Relaxed crystal structures

CdZn2O3 (Imm2), relaxed in r2SCAN:
{"group": "Imm2", "cell": {"a": 3.311, "b": 10.048, "c": 4.738}, "sites": [["Cd", "2a", 0, 0, 0], ["Zn", "4d", 0, 0.33, 0.0069], ["O", "2b", 0, 0.5, 0.8023], ["O", "4d", 0, 0.1803, 0.7369]]}

Ag2SiO3 (Cmc21), relaxed in r2SCAN:
{"group": "Cmc2_1", "cell": {"a": 9.705, "b": 6.692, "c": 4.961}, "sites": [["Ag", "8b", 0.1516, 0.3994, 0.03], ["Si", "4a", 0, 0.1373, 0.5294], ["O", "8b", 0.1387, 0.2609, 0.4694], ["O", "4a", 0, 0.0699, 0.8495]]}
